Relaxed structures: amorphous SiO2/HfO2 with an oxide layer of 75% La and 25% Sc

Each slab has the added oxide between SiO2 below and HfO2 above. Learned potentials melted, quenched and relaxed it. DFT then relaxed only its middle, for up to 12 steps.

A slab (Hf24La6O108Sc2Si24), relaxed in r2SCAN:
164
Lattice="10.5 0 0 0 10.5 0 0 0 29" pbc="T T F"
O 7.79 6.24 5.083
O 4.939 6.402 5.134
O 10.41 6.859 5.073
O 6.233 4.165 5.308
O 9.533 4.225 5.413
O 0.733 9.463 5.444
O 2.525 7.428 5.457
O 2.498 0.951 5.623
Si 6.339 5.727 5.638
O 10.414 1.648 5.729
O 7.831 2.153 5.705
Si 9.263 5.832 5.665
Si 0.988 7.881 5.793
O 5.089 1.95 5.867
Si 1.001 0.464 6.071
Si 9.294 2.764 6.139
Si 6.422 2.822 6.175
Si 3.802 6.824 6.25
Si 3.625 1.691 6.534
O 2.949 3.075 7.021
O 6.349 5.993 7.244
O 4.55 7.909 7.215
O 3.467 5.588 7.283
O 9.305 6.053 7.289
O 0.857 7.606 7.395
O 1.061 4.887 7.632
O 0.977 0.293 7.676
O 7.126 8.416 7.719
O 3.947 0.714 7.768
O 9.174 3.035 7.762
O 6.599 3.22 7.762
Si 2.572 4.368 7.895
Si 5.906 7.375 7.95
Si 0.24 6.236 8.025
O 9.079 9.995 8.408
O 6.504 0.295 8.513
Si 7.905 3.385 8.739
Si 7.565 9.588 8.738
Si 0.057 10.405 8.937
Si 4.967 0.443 8.991
O 2.77 4.157 9.485
O 5.595 7.125 9.514
O 8.27 4.678 9.627
O 0.222 6.563 9.609
O 4.58 9.564 9.747
O 0.723 9.209 9.768
O 10.372 1.204 9.873
O 7.666 2.224 9.864
O 5.061 1.598 10.149
O 7.131 9.025 10.263
Si 5.572 8.462 10.433
Si 0.893 7.791 10.53
O 2.481 7.54 10.792
Si 6.479 1.994 10.896
Si 2.29 3.975 11.021
O 1.78 2.397 11.195
Si 0.192 1.817 11.314
O 1.181 4.924 11.634
La 9.371 5.292 11.552
O 6.121 3.329 11.758
O 4.893 8.063 11.85
O 7.006 0.858 11.918
O 9.716 2.927 11.92
O 0.015 7.725 11.86
O 3.567 4.061 12.028
Si 3.259 8.11 12.133
O 2.764 9.635 12.336
O 0.453 0.727 12.466
Sc 2.567 1.001 12.755
Si 4.872 3.384 12.781
O 4.384 1.892 13.266
O 2.759 7.314 13.446
Si 7.23 0.633 13.502
La 0.467 9.111 13.793
O 8.691 0.053 13.914
O 5.078 4.466 13.948
O 8.981 4.691 14.086
O 6.127 10.061 14.066
O 9.301 7.376 14.236
O 6.977 2.015 14.386
La 9.806 2.388 14.419
La 2.744 5.19 14.387
O 1.927 0.64 14.547
O 1.481 3.271 14.836
Si 9.105 5.992 15.06
Hf 5.132 0.948 15.301
La 7.874 8.834 15.615
O 4.128 2.604 15.904
O 7.71 6.269 15.889
La 6.152 4.442 15.998
O 10.067 9.361 16.035
Hf 2.207 1.821 16.138
O 10.39 5.749 16.074
O 3.675 0.071 16.287
O 3.977 5.488 16.354
O 0.144 1.422 16.478
O 6.586 0.368 16.56
Hf 10.495 10.352 17.735
O 1.66 3.657 17.823
O 8.921 3.941 17.845
O 5.253 3.831 18.045
Hf 0.06 5.124 17.952
O 5.237 8.832 18.041
O 1.571 9.034 17.978
O 8.508 9.46 18.122
O 2.086 1.073 18.232
Hf 3.443 4.88 18.167
Sc 3.453 9.989 18.189
O 1.84 6.168 18.416
Hf 6.57 10.389 18.47
O 4.81 0.836 19.027
O 7.226 1.636 19.126
O 10.036 6.718 19.073
O 7.093 6.812 19.213
O 10.177 1.447 19.256
Hf 1.474 2.486 19.535
Hf 8.707 2.92 19.518
O 4.171 6.123 19.472
Hf 1.521 7.82 19.542
Hf 5.401 2.683 19.613
Hf 5.343 7.622 19.643
Hf 8.607 7.995 19.611
O 3.383 3.45 19.938
O 0.041 3.951 20.017
O 3.337 8.839 20.016
O 10.452 9.075 20.086
O 6.984 3.877 20.187
O 6.884 9.212 20.17
O 1.691 2.634 21.73
O 5.189 2.633 21.73
O 8.69 2.633 21.732
O 1.688 7.883 21.732
O 5.19 7.884 21.734
O 8.69 7.884 21.734
O 1.693 5.159 21.924
O 5.189 5.158 21.927
O 8.691 5.157 21.93
O 1.691 10.409 21.927
O 5.192 10.408 21.926
O 8.689 10.408 21.931
Hf 3.441 4.044 22.215
Hf 6.939 4.045 22.215
Hf 10.441 4.045 22.215
Hf 3.44 9.296 22.215
Hf 6.94 9.294 22.22
Hf 10.44 9.294 22.218
Hf 1.692 1.381 23.314
Hf 5.191 1.379 23.314
Hf 8.69 1.38 23.315
Hf 1.692 6.629 23.314
Hf 5.19 6.629 23.316
Hf 8.691 6.629 23.316
O 3.442 0.232 23.74
O 6.939 0.232 23.745
O 10.441 0.232 23.741
O 3.44 2.673 23.687
O 6.936 2.671 23.686
O 10.441 2.671 23.685
O 3.441 5.482 23.743
O 6.939 5.483 23.74
O 10.443 5.479 23.74
O 3.436 7.923 23.686
O 6.94 7.922 23.691
O 10.44 7.919 23.689

A slab (Hf24La6O108Sc2Si24), relaxed in r2SCAN:
164
Lattice="10.5 0 0 0 10.5 0 0 0 29" pbc="T T F"
O 7.074 5.351 5.13
O 8.519 3.264 5.2
O 4.987 6.878 5.29
O 9.658 9.838 5.321
O 0.181 1.954 5.469
O 0.359 4.674 5.481
O 10.15 7.222 5.492
O 5.812 2.971 5.568
O 3.707 4.437 5.604
O 2.232 6.563 5.559
O 7.643 7.976 5.57
Si 7.146 3.866 5.798
Si 6.57 6.749 5.78
Si 9.993 3.36 5.892
Si 3.713 6.039 5.952
Si 9.18 8.419 5.997
Si 0.029 0.477 6.12
Si 0.732 6.16 6.061
O 3.584 1.677 6.213
Si 4.358 3.107 6.301
O 1.559 10.446 6.329
Si 2.772 0.63 7.171
O 7.267 3.893 7.423
O 6.54 6.491 7.368
O 9.819 3.483 7.503
O 9.779 0.637 7.565
O 3.912 6.239 7.556
O 9.44 8.628 7.616
O 0.684 6.24 7.691
O 3.672 9.899 7.773
O 4.418 3.445 7.872
O 2.139 1.494 8.399
Si 8.556 4.02 8.378
Si 5.299 6.483 8.38
Si 9.726 9.904 8.641
O 8.817 5.601 8.701
Si 10.301 6.081 9.03
O 5.185 7.992 8.977
Si 4.253 9.309 9.246
Si 4.611 3.88 9.403
O 0.683 10.015 9.354
O 5.361 5.337 9.497
Si 1.328 0.992 9.715
O 8.504 3.373 9.846
O 3.04 3.902 9.797
O 8.663 9.951 9.831
O 0.147 2.081 9.888
O 0.411 4.662 9.87
O 2.275 6.448 10.027
O 10.169 7.189 10.162
O 5.027 10.349 10.2
O 3.068 8.81 10.268
Si 2.026 4.916 10.439
O 5.48 3.024 10.463
Si 9.951 3.305 10.59
O 2.139 1.003 11.06
Si 2.572 7.594 11.178
Si 8.776 10.053 11.468
Si 10.193 7.42 11.802
O 7.421 0.295 11.913
O 1.888 4.83 11.972
O 1.213 8.019 11.998
O 8.989 8.508 12.044
O 9.985 0.434 12.104
Si 5.659 3.432 12.068
Hf 5.134 0.117 12.196
O 9.861 3.425 12.155
O 3.65 6.994 12.24
O 4.414 4.427 12.317
O 7.032 4.115 12.617
O 5.626 1.99 12.826
O 9.844 6.178 12.752
Hf 1.513 0.702 12.986
O 3.393 0.041 13.122
Si 3.902 5.692 13.228
O 5.964 9.132 13.274
La 8.26 1.924 13.396
Sc 0.807 4.462 13.517
La 7.425 6.272 13.693
O 1.326 2.483 13.786
O 5.181 5.935 14.228
O 2.729 5.328 14.288
O 8.137 10.08 14.642
O 0.542 0.063 14.673
Si 6.588 9.512 14.73
O 5.656 0.162 15.392
O 0.372 4.573 15.447
O 6.733 8.026 15.434
O 8.816 2.422 15.628
O 10.166 7.534 15.737
Hf 9.764 9.448 15.8
O 7.923 5.526 15.935
La 0.798 2.192 16.148
O 3.243 2.662 16.184
La 4.077 4.82 16.228
O 5.979 3.108 16.273
Hf 4.782 1.464 16.658
Hf 7.874 3.657 16.788
Hf 0.074 5.888 16.85
Hf 7.397 7.252 17.188
O 8.382 9.056 17.275
O 0.254 10.382 17.302
O 3.573 10.277 17.57
O 9.724 4.199 17.744
O 1.927 5.853 17.702
O 5.758 5.97 17.67
O 6.001 0.687 18.112
O 9.034 6.616 18.268
O 1.619 1.878 18.375
Hf 1.653 10.387 18.709
O 4.653 2.762 18.757
O 7.629 3.221 18.817
O 6.461 8.185 18.886
O 1.06 8.372 19
Hf 4.864 9.671 18.964
O 3.867 7.906 19.337
Sc 9.052 4.942 19.519
Hf 2.057 6.803 19.532
La 9.073 9.176 19.485
Hf 6.312 2.001 19.609
Hf 5.482 6.496 19.585
La 2.677 3.11 19.808
O 3.729 0.297 20.13
O 3.738 5.449 20.093
O 0.482 5.49 20.119
O 0.309 0.132 20.16
O 7.263 0.284 20.19
O 7.22 5.61 20.159
O 2.068 1.73 21.771
O 5.573 1.727 21.77
O 9.07 1.73 21.774
O 2.067 6.981 21.772
O 5.572 6.977 21.767
O 9.073 6.978 21.768
O 5.571 4.449 21.96
O 9.072 4.45 21.969
O 2.071 4.451 21.967
O 2.07 9.702 21.969
O 5.572 9.699 21.963
O 9.07 9.701 21.964
Hf 0.319 0.317 22.256
Hf 3.821 0.314 22.253
Hf 7.321 0.316 22.254
Hf 0.321 5.566 22.256
Hf 3.821 5.565 22.252
Hf 7.322 5.564 22.25
Hf 2.071 2.978 23.356
Hf 5.571 2.979 23.353
Hf 9.07 2.978 23.36
Hf 2.07 8.229 23.357
Hf 5.571 8.227 23.353
Hf 9.07 8.228 23.354
O 0.32 1.684 23.731
O 3.82 1.682 23.725
O 7.321 1.684 23.73
O 0.319 6.933 23.73
O 3.823 6.931 23.726
O 7.322 6.933 23.723
O 0.321 4.127 23.783
O 3.822 4.124 23.779
O 7.317 4.126 23.78
O 0.318 9.376 23.781
O 3.822 9.373 23.78
O 7.319 9.375 23.781

A slab (Hf24La6O108Sc2Si24), relaxed in r2SCAN:
164
Lattice="10.5 0 0 0 10.5 0 0 0 29" pbc="T T F"
O 1.726 0.815 5.121
O 8.563 4.352 5.174
O 9.904 9.843 5.242
O 4.494 1.259 5.319
O 8.873 7.211 5.254
O 7.326 1.817 5.445
O 9.898 2.016 5.479
O 2.766 3.223 5.502
O 5.592 3.574 5.726
Si 0.227 0.651 5.783
Si 2.967 1.622 5.813
Si 8.208 5.837 5.83
O 6.58 5.995 5.783
Si 8.563 2.838 5.86
Si 5.797 2.002 5.987
O 1.761 5.754 6.006
Si 9.53 8.482 6.069
Si 2.728 4.519 6.455
Si 5.654 4.928 6.591
O 0.451 7.987 6.623
O 4.114 5.325 6.717
Si 1.43 6.865 7.158
O 8.553 8.902 7.283
O 0.432 0.506 7.398
O 2.876 1.287 7.407
O 8.64 5.703 7.401
O 8.455 3.114 7.474
O 5.712 1.647 7.558
O 2.737 7.598 7.788
O 2.188 3.916 7.871
O 6.353 4.644 8.038
O 4.341 9.806 8.135
Si 7.969 4.474 8.248
Si 1.719 0.686 8.382
O 0.811 6.047 8.41
Si 5.408 0.453 8.613
Si 3.248 8.787 8.746
O 6.681 10.021 8.701
Si 8.082 9.222 8.78
Si 1.603 4.816 9.11
O 1.986 9.748 9.058
O 7.686 7.813 9.557
O 1.514 1.625 9.673
O 8.432 4.45 9.732
O 9.141 9.97 9.732
O 5.076 1.187 10.043
O 0.528 4.002 9.987
O 2.794 5.262 10.132
O 3.766 8.204 10.147
O 9.438 1.921 10.329
Si 0.426 2.485 10.534
Si 8.87 0.525 10.948
Si 7.385 7.404 11.117
O 7.303 0.68 11.248
O 6.569 3.212 11.201
Si 7.708 4.374 11.155
Si 6.03 1.666 11.341
O 6.986 5.818 11.329
Si 4.408 8.092 11.615
O 6.009 8.159 11.605
Si 2.612 5.745 11.687
O 1.17 6.444 11.86
O 0.871 2.468 12.065
O 8.561 7.833 12.074
O 8.887 4.143 12.224
O 3.905 6.631 12.184
O 9.635 0.148 12.299
La 2.882 1.163 12.655
O 5.17 1.494 12.668
O 3.935 9.206 12.676
O 2.55 4.559 12.793
Sc 0.339 4.595 12.902
La 0.023 8.238 13.042
O 1.275 10.38 13.715
O 10 5.942 14.072
Hf 9.918 1.101 14.158
O 0.101 3.162 14.441
La 8.005 4.087 14.466
Sc 5.009 9.139 14.461
O 8.177 1.855 14.568
O 3.046 2.408 14.616
O 5.7 3.9 14.818
La 3.88 5.112 14.779
O 9.259 9.712 14.967
O 1.247 8.064 15.201
O 6.569 10.099 15.167
O 3.738 10.297 15.31
O 5.188 7.379 15.55
Hf 1.813 9.869 15.704
Hf 1.562 2.884 15.829
O 0.633 1.063 15.886
La 5.236 1.945 15.899
Si 7.939 9.604 15.898
O 1.756 4.935 15.976
La 10.378 6.48 16.295
O 7.689 7.974 16.258
O 8.686 4.776 16.467
O 3.671 3.556 16.832
Si 6.17 7.642 16.857
O 8.142 10.304 17.354
O 5.662 8.947 17.674
O 1.808 9.78 17.689
O 1.278 3.031 17.904
O 6.504 3.066 17.856
O 6.244 6.329 17.852
O 1.613 6.405 18.097
Hf 2.522 4.609 18.16
Hf 8.016 4.609 18.306
O 9.32 6.101 18.692
O 4.651 0.988 19.035
O 9.129 3.325 19.183
O 9.942 8.623 19.249
Hf 8.464 9.996 19.254
O 9.975 0.772 19.447
O 4.193 4.616 19.379
Hf 5.715 2.533 19.54
Hf 1.104 9.919 19.475
Hf 5.322 9.581 19.568
Hf 0.369 2.637 19.656
Hf 5.348 6.172 19.709
Hf 0.434 6.674 19.662
O 4.401 7.9 19.842
O 1.405 4.619 20.018
O 7.097 8.575 20.019
O 7.058 1.003 20.056
O 6.827 4.717 20.09
O 1.859 1.195 20.151
O 1.762 8.153 20.195
O 0.52 2.895 21.739
O 5.77 2.895 21.745
O 0.518 6.397 21.74
O 5.768 6.398 21.745
O 0.517 9.895 21.74
O 5.766 9.896 21.746
O 3.049 2.896 21.939
O 8.297 2.897 21.942
O 3.047 6.396 21.939
O 8.295 6.399 21.943
O 3.046 9.897 21.94
O 8.295 9.897 21.943
Hf 1.935 1.147 22.223
Hf 7.184 1.147 22.231
Hf 1.936 4.645 22.224
Hf 7.185 4.647 22.229
Hf 1.933 8.146 22.224
Hf 7.182 8.148 22.232
Hf 4.521 2.895 23.329
Hf 9.773 2.896 23.327
Hf 4.518 6.395 23.329
Hf 9.771 6.397 23.327
Hf 4.517 9.896 23.33
Hf 9.771 9.896 23.327
O 0.566 1.147 23.695
O 5.815 1.146 23.702
O 0.567 4.644 23.695
O 5.815 4.646 23.699
O 0.566 8.147 23.697
O 5.814 8.146 23.704
O 3.373 1.147 23.752
O 8.626 1.147 23.755
O 3.374 4.646 23.753
O 8.627 4.649 23.755
O 3.373 8.146 23.751
O 8.626 8.148 23.756

A slab (Hf24La6O108Sc2Si24), relaxed in r2SCAN:
164
Lattice="10.5 0 0 0 10.5 0 0 0 29" pbc="T T F"
O 9.453 1.031 5.222
O 2.692 1.472 5.235
O 0.976 9.902 5.214
O 9.105 8.671 5.421
O 3.424 9.337 5.407
O 3.265 4.152 5.457
O 4.354 6.725 5.481
O 8.498 3.562 5.604
Si 9.963 10.041 5.734
Si 2.359 10.477 5.829
O 0.69 3.065 5.853
O 5.934 4.643 5.892
O 8.193 6.123 5.948
Si 9.647 2.476 6.017
Si 2.338 2.895 5.985
Si 4.397 5.188 6.095
Si 4.208 8.184 6.228
Si 7.524 4.675 6.332
O 5.645 8.907 6.506
Si 8.807 7.499 6.554
O 10.143 7.243 7.417
O 9.979 10.101 7.356
O 2.252 0.192 7.462
O 2.799 2.696 7.542
O 9.347 2.107 7.58
O 3.351 7.867 7.581
O 7.481 0.161 7.708
O 3.961 5.355 7.664
O 7.769 8.031 7.661
Si 6.704 9.219 7.691
O 7.533 4.379 7.919
Si 9.003 0.622 8.137
Si 2.952 1.328 8.406
Si 3.072 6.487 8.416
O 1.5 6.109 8.549
O 4.458 0.77 8.67
Si 0.386 7.283 8.813
O 1.327 8.538 9.237
O 5.901 9.22 9.154
Si 7.827 4.11 9.511
O 9.249 0.281 9.685
O 2.205 1.523 9.832
O 9.304 3.453 9.798
Si 4.887 10.27 9.846
O 3.764 6.63 9.859
O 9.724 7.125 9.89
O 6.682 3.072 10.049
O 7.856 5.425 10.441
O 3.533 9.596 10.463
O 4.067 3.103 10.597
Si 1.999 9.034 10.626
O 1.287 3.656 10.933
O 5.473 0.809 11.003
Si 5.533 2.509 11.05
Si 2.575 2.559 11.064
Si 10.194 3.158 11.113
Si 8.701 6.691 11.09
Si 9.908 0.113 11.173
O 0.925 10.008 11.273
Si 3.522 6.767 11.438
O 7.472 7.698 11.419
O 10.181 1.649 11.568
O 2.223 7.764 11.639
O 2.969 5.425 12.118
O 4.872 7.298 12.111
O 8.994 9.883 12.224
O 9.754 6.549 12.306
O 9.766 3.98 12.419
Sc 0.843 5.37 12.43
O 2.697 2.057 12.575
O 5.787 2.829 12.607
Si 6.389 7.624 12.636
O 6.828 6.26 13.447
O 6.361 8.995 13.463
La 4.928 0.566 13.738
La 4.122 4.374 13.942
La 8.244 2.874 14.155
O 9.736 1.255 14.308
O 1.389 4.875 14.25
La 8.575 9.82 14.42
O 6.976 0.994 14.621
O 3.013 10.052 14.789
La 1.479 1.483 14.974
Si 7.111 5.797 15.005
O 3.877 2.541 15.087
O 6.314 4.363 15.131
O 8.711 5.425 15.177
O 3.642 7.094 15.555
Hf 0.173 5.27 15.719
O 6.506 6.958 15.896
Hf 2.389 8.566 15.979
O 0.581 10.028 16.029
O 10.343 3.277 16.108
O 0.63 7.176 16.094
La 5.069 3.215 17.23
Hf 4.903 6.858 17.179
O 3.58 5.13 17.293
O 3.938 8.849 17.436
O 3.985 1.18 17.726
O 6.626 1.334 17.746
O 1.445 1.617 17.693
O 0.784 5.084 17.784
O 6.157 5.259 17.856
O 6.37 8.519 17.93
O 1.566 8.614 17.944
Hf 0.324 10.317 18.002
Hf 0.035 3.1 18.132
Sc 0.118 7.118 18.225
Hf 5.341 10.274 18.245
O 9.44 8.934 18.41
O 9.514 1.258 18.556
O 8.702 3.602 18.719
O 8.807 6.531 18.848
Hf 2.66 5.086 19.097
O 3.885 6.81 19.166
Hf 2.797 1.561 19.332
Hf 7.724 1.74 19.332
O 3.713 3.361 19.275
Hf 7.419 5.102 19.326
Hf 7.739 8.325 19.335
Hf 2.89 8.519 19.454
O 1.243 3.291 19.776
O 1.373 6.838 19.814
O 4.038 10.222 19.782
O 6.844 10.307 19.805
O 1.405 10.369 19.791
O 6.501 3.271 19.868
O 6.541 6.835 19.97
O 2.536 1.562 21.491
O 7.786 1.562 21.492
O 2.535 5.056 21.489
O 7.785 5.058 21.493
O 2.534 8.561 21.486
O 7.783 8.559 21.491
O 0.008 1.565 21.687
O 5.257 1.557 21.68
O 0.006 5.06 21.684
O 5.257 5.054 21.685
O 0.006 8.561 21.686
O 5.256 8.556 21.683
Hf 1.125 3.312 21.975
Hf 6.375 3.306 21.973
Hf 1.12 6.81 21.97
Hf 6.371 6.806 21.974
Hf 1.122 10.312 21.973
Hf 6.373 10.307 21.973
Hf 3.79 1.556 23.074
Hf 9.038 1.561 23.078
Hf 3.787 5.054 23.074
Hf 9.038 5.058 23.077
Hf 3.784 8.555 23.071
Hf 9.035 8.559 23.076
O 2.494 3.31 23.45
O 2.49 6.811 23.442
O 7.74 6.812 23.449
O 2.492 10.307 23.446
O 7.741 10.31 23.448
O 4.936 3.303 23.499
O 7.744 3.31 23.45
O 10.186 3.312 23.503
O 4.931 6.804 23.498
O 10.182 6.808 23.499
O 4.934 10.306 23.495
O 10.183 10.311 23.498

A slab (Hf24La6O108Sc2Si24), relaxed in r2SCAN:
164
Lattice="10.5 0 0 0 10.5 0 0 0 29" pbc="T T F"
O 9.097 1.572 5.004
O 8.231 4.339 5.093
O 7.171 6.848 5.095
O 8.261 9.441 5.15
O 0.413 10.182 5.394
Si 9.341 0.075 5.656
O 3.192 10.084 5.745
Si 8.939 3.014 5.796
O 5.529 4.785 5.765
Si 7.1 5.345 5.775
Si 7.196 8.347 5.782
O 5.653 8.899 5.8
O 5.599 0.946 5.979
O 2.897 3.779 6.218
O 10.487 3.394 6.307
Si 4.717 10.113 6.365
Si 1.708 10.411 6.377
O 1.726 1.472 6.816
O 7.702 2.66 6.82
Si 4.393 4.19 6.823
Si 1.526 3.075 6.881
Si 6.295 1.896 7.117
O 9.164 0.213 7.273
O 7.541 5.536 7.334
O 7.702 8.119 7.312
O 5.116 2.912 7.519
O 1.435 9.415 7.634
O 4.487 10.1 7.974
O 4.138 5.215 8.056
O 6.744 0.899 8.308
Si 7.386 6.855 8.278
O 1.603 3.578 8.414
O 3.179 7.606 8.447
Si 8.28 0.438 8.594
O 5.848 6.997 8.777
Si 4.303 6.568 8.941
Si 2.081 8.719 8.96
O 9.048 1.666 9.337
O 8.491 6.783 9.407
Si 4.503 10.274 9.592
O 0.913 8.015 9.819
O 8.106 9.803 9.78
O 2.973 9.704 9.939
Si 1.567 3.902 9.981
O 1.208 5.459 10.104
O 5.597 9.24 10.176
O 4.567 1.187 10.334
O 4.133 6.253 10.527
Si 10.041 1.624 10.639
O 2.963 3.474 10.613
O 0.595 0.411 10.666
O 0.398 3.025 10.686
Si 0.822 6.797 10.899
Si 7.037 9.316 10.92
La 5.39 3.688 10.962
Si 8.282 6.458 10.994
O 7.308 5.222 11.186
O 7.48 7.829 11.533
O 9.836 6.62 11.552
La 2.476 1.274 11.69
O 9.172 1.589 12.002
O 2.025 7.068 11.994
Si 3.613 6.665 12.057
O 6.727 2.5 12.36
O 6.794 9.995 12.366
O 4.256 2.753 12.849
O 3.784 5.224 12.787
O 4.581 7.685 12.804
Si 8.197 2.443 12.975
O 1.812 3.381 13.44
O 8.895 3.817 13.386
Sc 6.371 8.227 13.507
Si 3.33 3.868 13.557
O 3.124 0.279 13.761
La 5.506 0.998 13.892
O 8.095 1.533 14.362
La 10.454 3.249 14.841
O 7.715 7.31 14.76
O 6.229 9.544 14.952
O 3.814 4.062 15.114
La 8.49 10.112 15.655
La 2.033 10.341 15.689
O 10.45 1.185 16.108
O 6.793 4.453 16.055
O 9.518 4.968 16.197
Hf 7.925 6.117 16.225
O 0.036 8.867 16.156
O 6.002 1.791 16.257
O 2.555 2.025 16.263
Si 2.836 3.597 16.326
O 1.536 4.572 16.31
Si 6.938 3.009 16.744
O 8.366 2.59 17.428
O 3.582 3.843 17.771
Hf 0.17 5.171 17.837
O 9.143 6.93 17.753
O 3.944 10.043 17.801
O 6.588 6.682 17.882
O 4.038 6.795 18.039
O 1.267 6.872 17.997
O 6.526 10.048 18.025
O 9.143 10.209 17.973
Hf 10.409 1.39 18.139
Hf 10.484 8.536 18.135
O 1.249 10.294 18.091
Sc 5.243 1.197 18.158
O 6.162 3.293 18.231
O 0.741 3.233 18.296
Hf 5.169 8.487 18.405
Hf 5.093 5.106 18.505
O 8.957 4.85 19.212
O 3.705 1.616 19.423
Hf 7.828 3.15 19.546
Hf 2.421 3.266 19.549
Hf 7.947 6.723 19.522
Hf 2.647 10.312 19.544
Hf 2.572 6.807 19.572
Hf 7.864 10.217 19.561
O 9.038 1.546 19.721
O 9.023 8.448 19.751
O 6.489 1.399 19.942
O 3.78 5.011 19.948
O 1.254 5.104 19.922
O 3.812 8.563 19.869
O 1.267 1.469 20.008
O 6.515 5.078 20.016
O 6.487 8.39 19.981
O 1.276 8.519 19.963
O 2.395 10.246 21.649
O 2.397 3.25 21.65
O 7.647 3.244 21.655
O 2.396 6.748 21.654
O 7.646 6.748 21.655
O 7.647 10.254 21.656
O 5.119 3.247 21.848
O 10.369 3.249 21.847
O 5.12 6.747 21.849
O 10.368 6.748 21.848
O 5.119 10.249 21.845
O 10.368 10.248 21.844
Hf 0.983 1.498 22.131
Hf 6.237 1.498 22.141
Hf 0.984 4.999 22.136
Hf 6.233 4.997 22.138
Hf 0.984 8.498 22.135
Hf 6.234 8.499 22.136
Hf 3.647 3.246 23.237
Hf 8.899 3.247 23.24
Hf 3.648 6.746 23.238
Hf 8.898 6.747 23.238
Hf 3.647 10.246 23.234
Hf 8.899 10.248 23.239
O 2.353 1.499 23.604
O 7.604 1.501 23.618
O 2.353 4.998 23.611
O 7.604 4.999 23.611
O 2.353 8.502 23.609
O 7.604 8.502 23.609
O 4.794 1.496 23.663
O 10.047 1.497 23.66
O 4.795 4.996 23.663
O 10.046 4.998 23.662
O 4.794 8.497 23.66
O 10.046 8.498 23.662

A slab (Hf24La6O108Sc2Si24), relaxed in r2SCAN:
164
Lattice="10.5 0 0 0 10.5 0 0 0 30" pbc="T T F"
O 8.393 4.509 5.389
O 8.244 7.063 5.379
O 7.973 9.884 5.463
O 0.347 5.81 5.6
O 7.394 2.097 5.731
O 5.726 4.216 5.864
O 3.001 4.612 5.893
Si 9.213 5.822 5.915
O 9.852 1.128 6.067
Si 8.248 0.815 6.239
Si 7.237 3.66 6.167
Si 8.273 8.459 6.22
O 0.649 3.451 6.31
Si 1.443 4.853 6.403
O 4.195 2.248 6.5
Si 4.308 3.884 6.587
O 9.821 8.393 6.657
Si 0.405 1.994 6.947
O 1.873 1.411 7.198
O 9.158 5.789 7.542
O 1.326 9.439 7.467
Si 3.43 1.327 7.588
O 7.431 8.527 7.636
O 3.8 10.243 7.692
O 7.784 0.582 7.793
O 7.485 3.846 7.78
O 1.698 5.361 7.934
Si 0.031 8.687 8.06
O 4.382 4.26 8.191
O 10.147 2.132 8.343
O 3.086 7.684 8.254
Si 2.68 9.255 8.315
Si 8.338 4.94 8.638
Si 7.905 9.722 8.674
Si 1.965 6.646 8.873
O 0.535 7.417 8.93
O 9.495 9.501 9.004
O 3.798 1.893 9.06
Si 4.457 3.295 9.49
O 9.311 4.131 9.651
O 7.446 5.857 9.659
Si 9.948 2.613 9.862
O 2.445 9.646 9.881
O 5.942 3.068 10.117
O 7.205 10.054 10.106
O 2.263 6.117 10.337
O 8.878 1.55 10.466
O 3.567 3.899 10.674
O 0.579 2.874 10.932
Si 7.98 0.479 11.268
Si 7.42 5.942 11.319
Si 2.741 9.499 11.444
Si 6.497 3.106 11.645
O 3.38 7.975 11.738
O 7.605 4.298 11.799
O 6.081 6.54 11.945
Si 2.368 6.643 11.852
O 8.781 6.634 11.859
O 3.601 0.248 12.03
O 6.985 1.593 12.093
Si 3.729 3.939 12.266
La 10.269 4.587 12.316
O 1.394 9.453 12.343
O 8.684 9.962 12.282
O 0.935 6.814 12.51
O 5.27 3.565 12.631
O 3.245 5.476 12.651
O 2.83 2.762 12.938
Sc 9.624 8.266 12.884
Si 3.3 1.231 13.324
Sc 4.903 7.172 13.437
Si 1.768 9.402 13.998
O 2.1 0.523 14.224
O 4.501 1.308 14.345
O 10.25 4.061 14.344
O 3.035 8.468 14.336
O 8.54 7.83 14.511
O 0.336 8.981 14.546
O 5.896 8.453 14.647
O 4.889 5.888 14.847
La 6.612 1.618 15.189
O 7.324 3.827 15.365
Si 7.32 8.425 15.388
O 7.737 9.916 15.984
Hf 5.758 4.73 16.232
La 9.704 4.189 16.41
La 3.069 1.412 16.569
O 4.954 3.008 16.645
La 4.059 8.181 16.602
La 10.066 8.458 16.698
O 7.369 7.59 16.814
O 5.054 10.377 16.945
O 1.155 2.847 17.011
O 0.394 6.292 16.985
O 2.011 9.582 17.011
O 7.269 1.632 17.39
O 5.053 6.184 17.542
O 7.087 4.651 18.003
Hf 6.804 10.187 17.992
Hf 6.678 6.662 18.621
O 2.345 1.112 18.768
Hf 1.248 6.201 18.805
O 2.947 7.664 18.753
Hf 6.593 2.857 18.901
O 0.442 8.177 18.862
O 5.699 8.557 18.877
O 8.619 9.58 18.89
Hf 1.116 2.74 18.999
O 10.31 4.452 18.981
O 2.51 4.638 18.966
Hf 1.918 9.662 19.088
O 9.955 1.751 19.239
O 8.628 6.626 19.273
O 6.804 0.846 19.701
O 4.931 3.292 19.828
O 7.939 3.19 20.348
Hf 9.477 8.208 20.343
Hf 8.727 0.765 20.402
Hf 4.324 7.903 20.355
O 0.347 10.129 20.445
Hf 9.136 4.98 20.536
O 6.01 6.514 20.522
Hf 3.495 4.328 20.678
O 0.421 6.228 20.683
O 3.136 9.478 20.657
O 2.037 2.923 20.915
O 3.173 6.42 21.113
O 8.41 9.517 21.526
O 8.575 6.873 21.785
O 10.132 4.109 22.112
O 0.25 8.214 22.062
O 5.058 4.604 22.281
O 5.076 1.225 22.441
O 7.689 1.223 22.39
O 10.396 1.327 22.419
O 7.587 4.67 22.4
O 5.126 8.074 22.405
Hf 0.983 10.134 22.355
O 2.304 4.697 22.624
Hf 1.635 6.693 22.607
Hf 6.566 2.951 22.777
Hf 6.672 6.484 22.807
O 2.376 1.038 22.949
Hf 1.234 2.895 22.884
Hf 6.473 10.164 23.12
O 2.398 8.642 23.154
Hf 9.247 7.906 23.479
O 7.271 8.432 23.609
Hf 9.158 4.598 23.802
O 0.051 6.33 23.814
Hf 3.852 4.7 23.927
O 9.986 9.805 23.917
Hf 9.026 1.284 23.955
Hf 3.951 1.42 24.088
Hf 4.092 8.047 24.064
O 5.199 3.021 24.317
O 7.92 3.037 24.285
O 5.277 6.312 24.326
O 8.121 6.272 24.304
O 10.395 2.954 24.437
O 2.823 6.455 24.368
O 2.721 3.03 24.489
O 4.653 10.001 24.512
O 7.41 0.341 24.695
